CsCO3 (R-3c)

The starting structure is a guess, made by putting other elements into another crystal's structure, and relaxing or resizing it with learned potentials.

Structure relaxed by r2SCAN in our DFT code. Relaxed separately: the hybrid HSE06 (our DFT code), PBEsol (our DFT code) and the machine-learned potential SevenNet-l3i5.

Computing times, on virtual CPUs of a shared AMD EPYC server
Method | k-points | One run
r2SCAN (our DFT code) | 7×7×7 | 58 s on 1 CPU
r2SCAN (VASP) | 7×7×7 | not given
PBEsol (our DFT code) | 7×7×7 | 75 s on 1 CPU
LAK (VASP) | 7×7×7 | not given
TM (VASP) | 7×7×7 | not given
HSE06 (our DFT code) | 7×7×7 | 43 s on 8 CPUs
HISS (our DFT code) | 7×7×7 | 44 s on 8 CPUs
SevenNet-l3i5 | n/a | under 1 s on 1 CPU
One run is the wall time to compute the 10-atom cell from scratch, at fixed geometry with those k-points, plus any analysis of its bands, orbitals and charges, which differs between methods.

The formation energy's elemental references include diamond-cubic C.

data_CsCO3
_symmetry_space_group_name_H-M 'R-3c'
_symmetry_Int_Tables_number 167
_cell_length_a 5.992
_cell_length_b 5.992
_cell_length_c 22.879
_cell_angle_alpha 90
_cell_angle_beta 90
_cell_angle_gamma 120
loop_
_atom_site_label
_atom_site_fract_x
_atom_site_fract_y
_atom_site_fract_z
C1 0 0 0.25
O1 0 0.2117 0.75
Cs1 0 0 0

Cs has 6 O at 3.10 Å; C has 3 O at 1.27 Å.

At 0 K, r2SCAN finds it unstable, with imaginary vibration at the zone centre (down to 31i cm⁻¹), though PBEsol finds no imaginary vibration at the zone centre.

Property | r2SCAN | HSE06 | PBEsol | SevenNet-l3i5
Formation energy (eV/atom) | −1.436 | −1.263 | −1.431 | −1.482
Volume per atom (Å³) | 23.71 | 24.26 | 23.17 | 24.34
Bulk modulus (GPa) | n/a | 12 | 13 | 13
Shear modulus (GPa) | n/a | 4 | 3 | 3
Debye temperature from elasticity (K) | n/a | 134 | 132 | 124
Highest TO phonon at Γ (cm⁻¹) | 1436 | 1457 | 1429 | 1412

It has no band gap in r2SCAN. It has none in HSE06 or HISS either.